Relaxed structures: P42/mnm TaO2(110) on Fd-3m LaRu2(111)

5 cells of TaO2(110) on 4 of LaRu2(111), with [1-1-2] along [1-21]; the film is strained by +3.9% and −2.1% in the plane and −0.1% along its normal. The learned potential PET-MAD placed the film on the substrate, for up to three pairs of terminations. DFT then relaxed up to 6 Å on each side of the interface, with the rest of the substrate held and the rest of the film rigid, and the same atoms of each slab alone.

The interface (24 La, 80 O, 48 Ru and 40 Ta atoms), relaxed in r2SCAN+rVV10:
192
Lattice="0 9.3785 0 -10.8293 0 0 0 0 40.32" pbc="T T F"
La -8.126 4.685 6.661
La -2.711 4.685 6.661
La -5.418 9.374 6.661
La -0.004 9.374 6.661
Ru -8.127 0.001 8.172
Ru -2.713 0.001 8.172
Ru -9.457 2.322 8.169
Ru -6.774 2.333 8.173
Ru -4.043 2.322 8.169
Ru -1.36 2.333 8.173
Ru -5.42 4.69 8.172
Ru -0.005 4.69 8.172
Ru -9.482 7.022 8.173
Ru -6.75 7.012 8.169
Ru -4.067 7.022 8.173
Ru -1.336 7.012 8.169
La -8.134 4.685 9.915
La -2.719 4.685 9.915
La -5.427 9.374 9.915
La -0.012 9.374 9.915
Ru -5.426 3.122 10.356
Ru -0.011 3.122 10.356
Ru -8.133 7.812 10.356
Ru -2.719 7.812 10.356
La -8.129 1.561 10.994
La -2.714 1.561 10.994
La -5.422 6.25 10.994
La -0.007 6.25 10.994
Ru -5.415 1.563 12.631
Ru 0 1.563 12.631
Ru -9.476 3.908 12.631
Ru -6.768 3.908 12.631
Ru -4.061 3.908 12.631
Ru -1.354 3.908 12.631
Ru -8.122 6.252 12.631
Ru -2.707 6.252 12.631
Ru -9.476 8.597 12.631
Ru -6.768 8.597 12.631
Ru -4.061 8.597 12.631
Ru -1.354 8.597 12.631
La -8.118 1.612 14.247
La -5.375 6.308 14.216
La -0.047 6.292 14.188
La -2.71 1.536 14.287
Ru -10.777 0.002 14.808
Ru -5.507 0.096 14.822
Ru -2.666 4.699 14.77
Ru -8.209 4.727 14.88
La -8.136 7.838 15.315
La -5.389 3.181 15.421
La -0.025 3.051 15.457
La -2.808 7.866 15.525
Ru -6.824 5.437 16.829
Ru -1.473 5.273 16.879
Ru -9.859 0.694 17.012
Ru -6.423 0.731 17.042
Ru -2.756 2.925 17.011
Ru -4.094 5.484 17.04
Ru -0.138 7.492 16.974
Ru -9.585 5.369 17.076
Ru -3.969 0.78 17.217
Ru -5.54 7.65 17.2
Ru -8.223 2.448 17.346
Ru -1.411 0.434 17.566
La -8.383 7.895 18.682
Ru -8.1 4.596 18.769
La -0.549 3.177 19.045
La -4.982 3.253 19.008
La -2.45 6.987 19.046
Ru -5.983 5.974 19.221
Ru -2.611 0.535 19.711
Ru -8.233 2.482 19.928
O -1.052 5.322 20.364
O -9.806 7.404 20.44
O -7.723 9.197 20.592
O -5.277 1.705 20.827
O -3.311 3.536 20.798
Ta -5.577 6.276 21.534
Ta -1.196 0.649 21.684
O -0.858 2.841 21.684
Ta -7.624 4.462 21.663
O -3.397 6.262 21.667
Ta -6.463 0.605 21.771
Ta -2.189 4.678 21.804
O -1.276 7.841 21.836
O -5.28 8.393 21.782
O -9.944 0.558 21.939
Ta -10.731 6.391 21.879
O -7.65 2.305 21.992
Ta -9.695 2.645 21.961
O -9.713 4.683 21.975
O -7.521 6.713 21.973
Ta -8.842 8.187 22.027
Ta -3.215 8.38 21.973
O -5.56 4.214 22.056
O -3.175 1.105 22.188
Ta -4.352 2.661 22.448
O -1.129 5.462 23.338
O -7.569 9.213 23.338
O -5.583 1.442 23.391
O -3.002 3.767 23.376
O -9.921 7.244 23.486
O -1.101 0.763 23.809
O -7.66 4.544 23.804
O -5.349 6.401 23.893
O -9.693 2.627 23.98
O -3.252 8.272 23.965
Ta -0.125 1.698 25.331
Ta -5.291 1.804 25.321
Ta -3.331 3.479 25.328
Ta -6.543 5.427 25.304
Ta -1.101 5.449 25.335
Ta -7.631 9.19 25.315
O -9.634 0.172 25.402
O -3.316 1.346 25.427
O -7.418 1.962 25.387
O -1.188 3.41 25.403
Ta -8.561 3.613 25.356
O -5.327 3.917 25.424
O -9.925 5.254 25.395
O -3.086 5.705 25.419
O -7.625 7.132 25.39
Ta -4.435 7.325 25.354
Ta -9.633 7.462 25.393
O -0.945 7.483 25.409
O -5.535 8.986 25.402
Ta -2.034 9.213 25.359
O -1.081 0.777 26.849
O -9.744 2.653 26.849
O -7.578 4.529 26.849
O -5.412 6.404 26.849
O -3.247 8.28 26.849
O -5.412 1.716 27.353
O -3.246 3.592 27.353
O -1.08 5.468 27.353
O -9.744 7.343 27.353
O -7.578 9.219 27.353
Ta -6.496 0.779 28.795
Ta -4.33 2.655 28.795
Ta -2.164 4.53 28.795
Ta -10.827 6.406 28.795
Ta -8.661 8.282 28.795
O -9.851 0.538 28.911
Ta -1.081 0.78 28.872
O -3.142 1.02 28.92
O -7.686 2.414 28.911
Ta -9.744 2.655 28.872
O -0.976 2.896 28.92
O -5.52 4.289 28.911
Ta -7.578 4.531 28.872
O -9.639 4.771 28.92
O -3.354 6.165 28.911
Ta -5.412 6.407 28.872
O -7.474 6.647 28.92
O -1.188 8.041 28.911
Ta -3.246 8.283 28.872
O -5.308 8.523 28.92
O -5.417 1.722 30.33
O -3.252 3.598 30.33
O -1.086 5.474 30.33
O -9.749 7.349 30.33
O -7.583 9.225 30.33
O -1.072 0.769 31.003
O -9.736 2.645 31.003
O -7.57 4.521 31.003
O -5.404 6.396 31.003
O -3.238 8.272 31.003
Ta -5.403 1.709 32.178
Ta -3.237 3.585 32.178
Ta -1.071 5.461 32.178
Ta -9.734 7.336 32.178
Ta -7.569 9.212 32.178
Ta -10.816 1.702 32.485
Ta -8.65 3.578 32.485
Ta -6.484 5.453 32.485
Ta -4.318 7.329 32.485
Ta -2.152 9.205 32.485
O -9.552 0.012 32.609
O -3.422 1.523 32.594
O -7.386 1.888 32.609
O -1.256 3.399 32.594
O -5.22 3.764 32.609
O -9.919 5.274 32.594
O -3.054 5.639 32.609
O -7.754 7.15 32.594
O -0.889 7.515 32.609
O -5.588 9.026 32.594
O -1.08 0.777 33.734
O -9.743 2.653 33.734
O -7.578 4.529 33.734
O -5.412 6.404 33.734
O -3.246 8.28 33.734

The slab of Fd-3m LaRu2(111) alone (24 La and 48 Ru atoms), relaxed in r2SCAN+rVV10:
72
Lattice="0 9.3785 0 -10.8293 0 0 0 0 25.6" pbc="T T F"
La -8.126 4.685 6.54
La -2.711 4.685 6.54
La -5.418 9.374 6.54
La -0.004 9.374 6.54
Ru -9.457 2.322 8.048
Ru -4.043 2.322 8.048
Ru -6.75 7.012 8.048
Ru -1.336 7.012 8.048
Ru -8.127 0.001 8.052
Ru -2.713 0.001 8.052
Ru -6.774 2.333 8.052
Ru -1.36 2.333 8.052
Ru -5.42 4.69 8.052
Ru -0.005 4.69 8.052
Ru -9.482 7.022 8.052
Ru -4.067 7.022 8.052
La -8.134 4.685 9.794
La -2.719 4.685 9.794
La -5.427 9.374 9.794
La -0.012 9.374 9.794
Ru -5.426 3.122 10.236
Ru -0.011 3.122 10.236
Ru -8.133 7.812 10.236
Ru -2.719 7.812 10.236
La -8.129 1.561 10.873
La -2.714 1.561 10.873
La -5.422 6.25 10.873
La -0.007 6.25 10.873
Ru -5.415 1.563 12.51
Ru 0 1.563 12.51
Ru -9.476 3.908 12.51
Ru -6.768 3.908 12.51
Ru -4.061 3.908 12.51
Ru -1.354 3.908 12.51
Ru -8.122 6.252 12.51
Ru -2.707 6.252 12.51
Ru -9.476 8.597 12.51
Ru -6.768 8.597 12.51
Ru -4.061 8.597 12.51
Ru -1.354 8.597 12.51
La -8.119 1.579 14.082
La -5.385 6.311 14.116
La -2.705 1.53 14.206
La -0.062 6.284 14.151
Ru -8.198 4.825 14.633
Ru -5.36 0.017 14.687
Ru -0.1 0.014 14.693
Ru -2.735 4.614 14.698
La -10.825 3.124 15.297
La -5.398 3.12 15.271
La -2.755 7.7 15.302
La -8.169 7.992 15.291
Ru -6.875 5.544 16.571
Ru -8.091 3.062 16.75
Ru -4.323 0.539 17.005
Ru -1.043 0.55 17.025
Ru -2.684 3.466 17.038
Ru -0.112 7.692 17.036
Ru -9.475 0.882 17.107
Ru -6.738 0.894 17.057
Ru -4.163 5.38 17.14
Ru -1.23 5.412 17.081
Ru -9.525 5.533 17.092
Ru -5.51 7.784 17.114
Ru -2.684 1.535 18.438
Ru -7.927 4.654 18.711
La -2.718 7.511 18.709
La -8.257 8.077 18.728
Ru -5.844 6 18.809
La -5.366 2.862 18.936
La -10.795 3.054 18.9
Ru -8.205 2.244 19.079

The strained slab of P42/mnm TaO2(110) alone (80 O and 40 Ta atoms), relaxed in r2SCAN+rVV10:
120
Lattice="0 9.3785 0 -10.8293 0 0 0 0 26.88" pbc="T T F"
O -7.974 8.98 6.847
O -5.84 1.525 6.903
O -3.702 3.417 6.859
O -1.365 5.355 7.061
O -10.285 7.029 7.068
O -10.363 0.396 8.02
O -1.306 2.613 8.002
O -6.037 4.2 8.007
Ta -2.44 4.25 7.998
O -3.875 6.086 7.953
O -7.787 6.301 7.972
Ta -9.218 8.144 8.006
O -5.644 8.202 7.99
Ta -6.883 0.51 8.104
Ta -4.79 2.518 8.131
O -3.598 0.918 8.194
O -8.089 2.085 8.21
Ta -1.634 0.471 8.272
Ta -10.052 2.534 8.346
Ta -5.827 6.202 8.268
Ta -8.109 4.207 8.368
Ta -3.584 8.172 8.38
O -1.573 7.787 8.527
O -10.104 4.609 8.563
Ta -0.42 6.202 8.693
O -5.834 1.506 9.612
O -3.726 3.4 9.591
O -7.925 8.989 9.581
O -1.781 5.083 9.662
O -9.902 7.332 9.666
O -5.813 6.19 10.121
O -1.574 0.61 10.191
O -10.121 2.442 10.272
O -7.939 4.197 10.294
O -3.716 8.156 10.3
Ta -3.646 3.404 11.64
Ta -1.407 5.369 11.632
Ta -10.265 7.046 11.63
Ta -7.924 9.056 11.629
Ta -5.915 1.419 11.653
O -3.807 1.368 11.688
Ta -0.423 1.431 11.689
O -7.928 1.737 11.712
O -1.658 3.152 11.694
O -5.643 3.584 11.692
O -10.219 4.957 11.738
Ta -6.881 5.348 11.698
O -3.537 5.435 11.725
O -8.139 6.909 11.693
Ta -4.79 7.028 11.722
O -1.448 7.481 11.729
O -5.922 8.718 11.714
Ta -2.557 9.106 11.745
O -10.031 9.224 11.678
Ta -9.091 3.377 11.789
O -1.499 0.569 13.192
O -10.162 2.445 13.192
O -7.997 4.32 13.192
O -5.831 6.196 13.192
O -3.665 8.072 13.192
O -5.83 1.508 13.696
O -3.664 3.384 13.696
O -1.498 5.26 13.696
O -10.162 7.135 13.696
O -7.996 9.011 13.696
Ta -6.914 0.571 15.138
Ta -4.748 2.447 15.138
Ta -2.582 4.322 15.138
Ta -0.416 6.198 15.138
Ta -9.08 8.074 15.138
Ta -1.499 0.572 15.215
Ta -10.162 2.447 15.215
Ta -7.996 4.323 15.215
Ta -5.831 6.199 15.215
Ta -3.665 8.074 15.215
O -10.27 0.33 15.255
O -3.56 0.812 15.264
O -8.104 2.205 15.255
O -1.394 2.688 15.264
O -5.938 4.081 15.255
O -10.058 4.563 15.264
O -3.772 5.957 15.255
O -7.892 6.439 15.264
O -1.606 7.833 15.255
O -5.726 8.315 15.264
O -5.836 1.514 16.674
O -3.67 3.39 16.674
O -1.504 5.266 16.674
O -10.167 7.141 16.674
O -8.002 9.017 16.674
O -1.49 0.561 17.346
O -10.154 2.437 17.346
O -7.988 4.313 17.346
O -5.822 6.188 17.346
O -3.656 8.064 17.346
Ta -5.821 1.501 18.521
Ta -3.655 3.377 18.521
Ta -1.489 5.253 18.521
Ta -10.153 7.128 18.521
Ta -7.987 9.004 18.521
Ta -0.405 1.494 18.829
Ta -9.068 3.37 18.829
Ta -6.902 5.245 18.829
Ta -4.737 7.121 18.829
Ta -2.571 8.997 18.829
O -3.84 1.315 18.938
O -1.674 3.191 18.938
O -10.338 5.066 18.938
O -8.172 6.942 18.938
O -6.006 8.818 18.938
O -7.804 1.68 18.952
O -5.639 3.556 18.952
O -3.473 5.431 18.952
O -1.307 7.307 18.952
O -9.97 9.183 18.952
O -1.498 0.569 20.077
O -10.162 2.445 20.077
O -7.996 4.321 20.077
O -5.83 6.196 20.077
O -3.664 8.072 20.077

The interface (24 La, 80 O, 48 Ru and 40 Ta atoms), relaxed in r2SCAN+rVV10:
192
Lattice="0 9.3785 0 -10.8293 0 0 0 0 40.96" pbc="T T F"
La -8.118 1.558 6.82
La -2.703 1.558 6.82
Ru -10.808 3.115 6.847
Ru -5.393 3.115 6.847
La -10.825 6.247 6.82
La -5.41 6.247 6.82
Ru -8.101 7.804 6.847
Ru -2.686 7.804 6.847
Ru -5.418 1.444 8.594
Ru -0.003 1.444 8.594
Ru -9.376 3.965 8.601
Ru -6.852 3.952 8.601
Ru -3.961 3.965 8.601
Ru -1.438 3.952 8.601
Ru -8.125 6.133 8.594
Ru -2.711 6.133 8.594
Ru -9.56 8.641 8.601
Ru -4.145 8.641 8.601
Ru -6.669 8.654 8.601
Ru -1.254 8.654 8.601
La -8.124 1.56 10.277
La -2.71 1.56 10.277
La -5.417 6.25 10.277
La -0.002 6.25 10.277
Ru -8.122 4.682 10.972
Ru -2.707 4.682 10.972
Ru -5.415 9.372 10.972
Ru 0 9.372 10.972
La -5.416 3.12 11.365
La -0.001 3.12 11.365
La -8.123 7.81 11.365
La -2.708 7.81 11.365
Ru -9.476 0.781 13.089
Ru -6.768 0.781 13.089
Ru -4.061 0.781 13.089
Ru -1.354 0.781 13.089
Ru -8.122 3.126 13.089
Ru -2.707 3.126 13.089
Ru -9.476 5.471 13.089
Ru -6.768 5.471 13.089
Ru -4.061 5.471 13.089
Ru -1.354 5.471 13.089
Ru -5.415 7.815 13.089
Ru 0 7.815 13.089
La -10.815 3.109 14.661
La -5.408 3.101 14.697
La -8.16 7.747 14.709
La -2.736 7.784 14.672
Ru -8.172 1.4 15.321
Ru -2.779 1.596 15.284
Ru -5.428 6.184 15.324
Ru -10.787 6.198 15.369
La -5.483 9.289 15.814
La -8.054 4.588 15.877
La -2.669 4.81 15.876
La -0.09 9.316 15.889
Ru -2.779 0.061 17.295
Ru -4.139 2.58 17.427
Ru -1.333 2.589 17.355
Ru -8.333 0.357 17.524
Ru -6.624 2.344 17.529
Ru -9.686 2.439 17.523
Ru -10.681 5.082 17.491
Ru -6.774 6.926 17.534
Ru -5.263 4.925 17.579
Ru -9.113 7.23 17.569
Ru -3.84 6.955 17.673
Ru -1.433 7.014 17.837
La -5.16 0.121 19.087
La -0.962 0.341 19.325
La -8.009 4.247 19.353
La -2.338 4.187 19.42
O -3.396 0.484 20.758
O -1.23 2.38 20.791
O -5.638 8.095 21.001
O -9.865 4.318 21.087
O -7.858 6.102 21.103
O -7.316 3.187 21.552
O -1.139 9.105 21.991
O -5.727 1.272 22.07
O -1.387 4.938 22.147
Ta -1.607 6.964 22.122
O -10.329 7.13 22.08
O -3.531 3.026 22.231
Ta -7.803 1.339 22.347
Ta -2.334 1.385 22.303
Ta -0.291 3.23 22.291
Ta -5.476 3.378 22.262
Ta -9.248 5.62 22.329
Ta -6.62 7.121 22.267
O -7.978 8.618 22.328
Ta -4.412 9.133 22.324
O -9.725 1.921 22.437
Ta -3.518 5.242 22.375
O -5.597 5.454 22.366
O -3.51 7.37 22.392
Ta -9.905 9.167 22.401
O -9.97 4.411 23.708
O -7.918 6.189 23.683
O -5.681 8.102 23.721
O -3.423 0.543 23.846
O -1.302 2.456 23.812
O -1.365 7.095 24.139
O -5.633 3.382 24.191
O -7.775 1.417 24.284
O -10.02 9.151 24.329
O -3.387 5.14 24.358
O -7.885 4.018 25.729
O -5.737 5.93 25.716
O -9.858 6.497 25.73
Ta -0.322 7.995 25.727
O -1.342 0.351 25.811
Ta -8.914 0.628 25.841
Ta -3.38 0.625 25.819
O -5.495 0.704 25.776
O -10.068 2.33 25.766
Ta -6.652 2.417 25.751
Ta -1.366 2.402 25.8
O -3.391 2.686 25.788
Ta -4.621 4.27 25.784
Ta -9.878 4.408 25.768
O -1.106 4.559 25.793
Ta -7.813 6.193 25.755
Ta -2.34 6.26 25.758
O -3.676 7.828 25.767
Ta -5.745 7.985 25.759
O -7.731 8.371 25.765
O -7.806 1.504 27.278
O -5.64 3.38 27.278
O -3.474 5.256 27.278
O -1.308 7.131 27.278
O -9.972 9.007 27.278
O -3.473 0.568 27.782
O -1.308 2.443 27.782
O -9.971 4.319 27.782
O -7.805 6.195 27.782
O -5.639 8.07 27.782
Ta -2.391 1.506 29.224
Ta -0.225 3.382 29.224
Ta -8.889 5.258 29.224
Ta -6.723 7.133 29.224
Ta -4.557 9.009 29.224
O -5.747 1.265 29.34
Ta -7.806 1.507 29.301
O -9.867 1.747 29.349
O -3.581 3.141 29.34
Ta -5.64 3.382 29.301
O -7.701 3.623 29.349
O -1.415 5.016 29.34
Ta -3.474 5.258 29.301
O -5.535 5.498 29.349
O -10.079 6.892 29.34
Ta -1.308 7.134 29.301
O -3.369 7.374 29.349
O -7.913 8.768 29.34
Ta -9.971 9.009 29.301
O -1.203 9.25 29.349
O -3.479 0.574 30.759
O -1.313 2.45 30.759
O -9.977 4.325 30.759
O -7.811 6.201 30.759
O -5.645 8.076 30.759
O -7.797 1.496 31.432
O -5.631 3.372 31.432
O -3.465 5.248 31.432
O -1.3 7.123 31.432
O -9.963 8.999 31.432
Ta -3.464 0.561 32.607
Ta -1.298 2.436 32.607
Ta -9.962 4.312 32.607
Ta -7.796 6.188 32.607
Ta -5.63 8.063 32.607
Ta -8.877 0.553 32.914
Ta -6.712 2.429 32.914
Ta -4.546 4.305 32.914
Ta -2.38 6.18 32.914
Ta -0.214 8.056 32.914
O -1.483 0.374 33.023
O -5.448 0.739 33.038
O -10.147 2.25 33.023
O -3.282 2.615 33.038
O -7.981 4.126 33.023
O -1.116 4.491 33.038
O -5.815 6.001 33.023
O -9.78 6.367 33.038
O -3.649 7.877 33.023
O -7.614 8.242 33.038
O -7.805 1.504 34.163
O -5.639 3.38 34.163
O -3.473 5.256 34.163
O -1.307 7.131 34.163
O -9.971 9.007 34.163
